Relaxed structures: I4/mcm AgAuF4(110) on C2221 BaNb2O6(010)

2 cells of AgAuF4(110) on 1 of BaNb2O6(010), with [1-10] along [100]; the film is strained by −2.6% and −4.7% in the plane and +4.7% along its normal. The learned potential PET-MAD placed the film on the substrate, for up to three pairs of terminations. DFT then relaxed up to 6 Å on each side of the interface, with the rest of the substrate held and the rest of the film rigid, and the same atoms of each slab alone.

The interface (24 Ag, 24 Au, 12 Ba, 96 F, 24 Nb and 72 O atoms), relaxed in r2SCAN+rVV10:
252
Lattice="7.7481 0 0 0 10.291 0 0 0 57.6" pbc="T T F"
O 2.145 5.665 6.962
O 5.612 9.771 6.954
O 6.029 2.461 8.121
O 1.72 2.679 8.125
Ba 3.873 7.713 8.131
O 0.125 0.293 8.363
Nb 5.693 0.52 8.376
Nb 2.049 4.622 8.382
O 7.624 4.846 8.362
O 3.744 0.775 8.487
O 4.002 4.357 8.504
Ba 0.001 7.717 8.824
Nb 1.81 0.953 8.879
Nb 5.935 4.185 8.88
O 5.578 6.231 9.527
O 2.163 6.31 9.515
O 5.583 9.124 9.512
O 2.17 9.202 9.527
O 5.97 1.124 10.639
O 1.778 4.018 10.643
O 1.719 1.225 10.699
O 6.029 3.915 10.7
O 7.736 6.285 11.221
O 0.013 9.147 11.224
Nb 2.041 5.707 11.396
Nb 5.865 6.056 11.447
Nb 1.888 9.38 11.448
Nb 5.713 9.727 11.394
O 3.888 5.453 11.694
O 3.862 9.976 11.693
Ba 3.875 2.573 11.788
O 2.237 7.697 12.189
O 5.515 7.737 12.19
Ba 0.002 2.572 12.277
O 1.502 0 13.163
O 6.291 0 13.163
O 1.457 5.146 13.163
O 6.247 5.146 13.163
Ba 0 7.718 14.049
O 2.228 2.57 14.132
O 5.52 2.576 14.132
O 3.87 0.347 14.621
O 3.878 4.798 14.621
Ba 3.874 7.718 14.731
Nb 5.663 0.748 14.857
Nb 1.812 0.793 14.912
Nb 2.086 4.397 14.857
Nb 5.936 4.353 14.912
O 0.008 1.198 15.119
O 7.74 3.948 15.119
O 1.688 6.265 15.621
O 6.064 6.263 15.65
O 1.685 9.174 15.65
O 6.06 9.172 15.621
O 2.186 1.119 16.824
O 5.559 1.117 16.795
O 2.19 4.028 16.795
O 5.562 4.026 16.824
O 3.866 6.343 17.326
O 3.882 9.093 17.326
Nb 2.062 5.938 17.533
Nb 5.686 9.498 17.533
Nb 5.96 5.894 17.588
Nb 1.788 9.543 17.588
Ba 0 2.573 17.714
O 0.004 5.493 17.824
O 7.744 9.944 17.824
O 1.646 7.715 18.313
O 6.102 7.721 18.313
Ba 3.874 2.573 18.396
O 2.417 0 19.282
O 5.376 0 19.282
O 2.373 5.146 19.282
O 5.331 5.146 19.282
Ba 3.86 7.735 20.12
O 1.623 2.584 20.267
O 6.113 2.564 20.302
O 7.729 4.851 20.735
O 7.747 0.3 20.759
Ba 7.738 7.724 20.864
Nb 1.769 0.828 20.964
Nb 5.968 4.321 20.965
Nb 5.667 0.647 21.095
Nb 2.06 4.491 21.061
O 3.876 1.174 21.24
O 3.86 3.979 21.251
O 5.45 6.33 21.743
O 2.257 9.136 21.75
O 2.142 6.257 21.75
O 5.574 9.18 21.808
O 1.693 1.086 22.911
O 1.61 4.007 22.938
O 6.074 4.104 22.933
O 6.084 1.143 22.975
O 7.614 6.286 23.497
Ba 3.87 2.643 23.605
Nb 5.593 6.028 23.562
O 0.107 9.268 23.634
Nb 2.146 9.431 23.586
Nb 1.64 5.81 23.859
Nb 6.036 9.618 23.935
O 3.88 5.383 24.053
O 3.828 10.089 24.105
O 2.312 7.653 24.152
O 5.436 7.783 24.264
Ba 0.045 2.476 24.487
O 1.406 5.009 25.447
O 6.2 0.146 25.536
F 6.145 5.555 25.814
F 1.631 10.281 25.751
F 5.504 2.992 25.857
Ag 3.522 6.252 26.151
Ag 4.155 0.803 26.283
F 2.801 2.746 26.363
F 1.839 7.688 26.779
F 0.171 2.474 27.162
Au 5.673 4.324 27.288
F 4.43 7.739 27.625
F 7.228 7.69 27.644
Au 1.863 9.438 27.556
Au 1.63 3.657 27.675
Au 5.869 9.002 28.006
F 3.045 4.882 28.218
F 4.473 0 28.466
F 1.976 0.895 28.46
F 7.253 10.278 28.45
F 5.313 2.991 28.66
F 5.739 5.618 28.743
F 0.379 4.469 28.912
F 2.051 8.555 29.28
Ag 7.65 1.855 29.764
Ag 0.044 6.772 29.756
Ag 3.836 6.803 29.79
Ag 3.82 1.712 29.897
F 1.956 2.935 30.549
F 5.801 0.591 30.638
F 1.95 5.736 30.633
F 5.838 8.062 30.565
F 0.541 0.513 31.955
F 3.322 0.496 31.952
F 7.209 2.949 31.96
F 4.423 2.965 31.962
Au 1.938 4.301 31.955
Au 5.811 4.303 31.956
F 7.196 5.642 31.952
F 4.415 5.658 31.955
F 0.549 8.111 31.962
F 3.335 8.095 31.96
Au 1.937 9.448 31.956
Au 5.812 9.447 31.955
F 5.752 0.445 33.43
F 1.991 3.01 33.429
F 1.878 5.59 33.43
F 5.865 8.155 33.429
Ag 0.002 1.729 34.029
Ag 3.874 1.73 34.047
Ag 0 6.876 34.047
Ag 3.876 6.875 34.029
F 1.882 0.449 34.649
F 5.869 3.01 34.648
F 5.756 5.595 34.649
F 1.995 8.155 34.648
F 4.415 0.513 36.12
F 7.196 0.496 36.117
F 3.335 2.949 36.125
F 0.549 2.965 36.126
Au 1.937 4.303 36.121
Au 5.812 4.301 36.12
F 3.322 5.642 36.117
F 0.541 5.658 36.12
F 4.423 8.111 36.126
F 7.209 8.095 36.125
Au 1.938 9.447 36.12
Au 5.811 9.448 36.121
F 1.878 0.445 37.595
F 5.865 3.01 37.593
F 5.752 5.59 37.595
F 1.991 8.155 37.593
Ag 0 1.73 38.212
Ag 3.876 1.729 38.194
Ag 0.002 6.875 38.194
Ag 3.874 6.876 38.212
F 5.756 0.449 38.814
F 1.995 3.01 38.813
F 1.882 5.595 38.814
F 5.869 8.155 38.813
F 0.541 0.513 40.284
F 3.322 0.496 40.281
F 7.209 2.949 40.289
F 4.423 2.965 40.291
Au 1.938 4.301 40.285
Au 5.811 4.303 40.285
F 7.196 5.642 40.281
F 4.415 5.658 40.284
F 0.549 8.111 40.291
F 3.335 8.095 40.289
Au 1.937 9.448 40.285
Au 5.812 9.447 40.285
F 5.752 0.445 41.76
F 1.991 3.01 41.758
F 1.878 5.59 41.76
F 5.865 8.155 41.758
Ag 0.002 1.729 42.358
Ag 3.874 1.73 42.377
Ag 0 6.876 42.377
Ag 3.876 6.875 42.358
F 1.882 0.449 42.978
F 5.869 3.01 42.977
F 5.756 5.595 42.978
F 1.995 8.155 42.977
F 4.415 0.513 44.449
F 7.196 0.496 44.446
Au 1.937 4.303 44.45
Au 5.812 4.301 44.449
F 3.322 5.642 44.446
F 0.541 5.658 44.449
Au 1.938 9.447 44.449
Au 5.811 9.448 44.45
F 3.335 2.949 44.454
F 0.549 2.965 44.456
F 4.423 8.111 44.456
F 7.209 8.095 44.454
F 1.904 0.496 45.876
F 5.846 2.958 45.872
F 5.778 5.641 45.876
F 1.972 8.104 45.872
Ag 3.878 1.728 46.529
Ag 0.004 6.874 46.529
Ag 0.001 1.727 46.629
Ag 3.875 6.872 46.629
F 5.739 0.462 47.412
F 2.015 2.988 47.412
F 1.865 5.608 47.412
F 5.889 8.134 47.412
F 0.547 0.495 48.635
F 3.284 0.536 48.595
F 4.462 2.943 48.589
F 7.197 2.984 48.606
Au 5.809 4.313 48.604
F 4.421 5.64 48.635
F 7.158 5.682 48.595
F 0.588 8.089 48.589
F 3.323 8.13 48.606
Au 1.935 9.458 48.604
Au 1.931 4.297 48.859
Au 5.806 9.443 48.859
F 5.69 0.481 50.298
F 2.045 2.964 50.294
F 1.816 5.626 50.298
F 5.919 8.11 50.294
Ag 3.88 1.743 50.57
Ag 0.006 6.888 50.57

The strained slab of I4/mcm AgAuF4(110) alone (24 Ag, 24 Au and 96 F atoms), relaxed in r2SCAN+rVV10:
144
Lattice="7.7481 0 0 0 10.291 0 0 0 38.4" pbc="T T F"
F 2.638 4.364 6.845
F 1.865 0.263 7.02
Ag 3.615 6.662 6.957
F 5.61 5.607 7.147
F 5.242 2.92 7.305
F 1.8 7.902 7.396
Ag 3.144 2.045 7.45
F 0.458 2.9 7.76
Au 1.507 4.351 8.435
Au 5.537 4.327 8.603
Au 1.835 9.429 8.6
F 4.414 8.06 8.735
F 4.423 0.517 8.774
Au 5.797 9.428 8.828
F 7.133 0.518 8.914
F 7.144 8.046 8.871
F 2.657 5.766 9.103
F 1.897 0.713 9.769
F 5.721 5.728 9.94
F 0.331 4.373 9.964
F 5.506 3.048 10.069
F 1.864 8.325 10.209
Ag 7.687 1.91 10.745
Ag 0.014 6.794 10.806
Ag 3.815 1.637 10.87
Ag 3.828 6.93 10.859
F 5.817 0.497 11.528
F 2.006 2.958 11.523
F 5.841 8.11 11.523
F 1.951 5.719 11.629
F 0.552 0.511 12.955
F 3.333 0.494 12.952
F 7.22 2.947 12.96
F 4.434 2.963 12.962
Au 1.949 4.299 12.955
Au 5.822 4.301 12.956
F 7.208 5.639 12.952
F 4.426 5.656 12.955
F 0.56 8.108 12.962
F 3.346 8.092 12.96
Au 1.948 9.446 12.956
Au 5.824 9.444 12.955
F 5.763 0.443 14.43
F 2.002 3.008 14.429
F 1.889 5.588 14.43
F 5.877 8.153 14.429
Ag 0.013 1.727 15.029
Ag 3.885 1.728 15.047
Ag 0.011 6.874 15.047
Ag 3.887 6.873 15.029
F 1.893 0.447 15.649
F 5.88 3.007 15.648
F 5.767 5.593 15.649
F 2.006 8.153 15.648
F 4.426 0.511 17.12
F 7.208 0.494 17.116
F 3.346 2.947 17.125
F 0.56 2.963 17.126
Au 1.948 4.301 17.121
Au 5.824 4.299 17.12
F 3.333 5.639 17.116
F 0.552 5.656 17.12
F 4.434 8.108 17.126
F 7.22 8.092 17.125
Au 1.949 9.444 17.12
Au 5.822 9.446 17.121
F 1.889 0.443 18.595
F 5.877 3.008 18.593
F 5.763 5.588 18.595
F 2.002 8.153 18.593
Ag 0.011 1.728 19.212
Ag 3.887 1.727 19.194
Ag 0.013 6.873 19.194
Ag 3.885 6.874 19.212
F 5.767 0.447 19.814
F 2.006 3.007 19.813
F 1.893 5.593 19.814
F 5.88 8.153 19.813
F 0.552 0.511 21.284
F 3.333 0.494 21.281
F 7.22 2.947 21.289
F 4.434 2.963 21.291
Au 1.949 4.299 21.285
Au 5.822 4.301 21.285
F 7.208 5.639 21.281
F 4.426 5.656 21.284
F 0.56 8.108 21.291
F 3.346 8.092 21.289
Au 1.948 9.446 21.285
Au 5.824 9.444 21.285
F 5.763 0.443 22.76
F 2.002 3.008 22.758
F 1.889 5.588 22.76
F 5.877 8.153 22.758
Ag 0.013 1.727 23.358
Ag 3.885 1.728 23.377
Ag 0.011 6.874 23.377
Ag 3.887 6.873 23.358
F 1.893 0.447 23.978
F 5.88 3.007 23.977
F 5.767 5.593 23.978
F 2.006 8.153 23.977
F 4.426 0.511 25.449
F 7.208 0.494 25.446
Au 1.948 4.301 25.45
Au 5.824 4.299 25.45
F 3.333 5.639 25.446
F 0.552 5.656 25.449
Au 1.949 9.444 25.45
Au 5.822 9.446 25.45
F 3.346 2.947 25.454
F 0.56 2.963 25.456
F 4.434 8.108 25.456
F 7.22 8.092 25.454
F 1.915 0.494 26.875
F 5.857 2.956 26.872
F 5.789 5.639 26.875
F 1.983 8.101 26.872
Ag 3.889 1.726 27.529
Ag 0.015 6.872 27.529
Ag 0.013 1.724 27.629
Ag 3.887 6.87 27.629
F 5.75 0.46 28.412
F 2.026 2.986 28.412
F 1.877 5.606 28.412
F 5.9 8.131 28.412
F 0.558 0.492 29.635
F 3.295 0.534 29.595
F 4.473 2.941 29.589
F 7.208 2.982 29.606
Au 5.82 4.31 29.604
F 4.432 5.638 29.635
F 7.17 5.679 29.595
F 0.599 8.086 29.589
F 3.334 8.128 29.606
Au 1.946 9.456 29.604
Au 1.943 4.295 29.859
Au 5.817 9.44 29.859
F 5.702 0.479 31.298
F 2.056 2.962 31.294
F 1.828 5.624 31.298
F 5.93 8.108 31.294
Ag 3.891 1.74 31.57
Ag 0.017 6.886 31.57
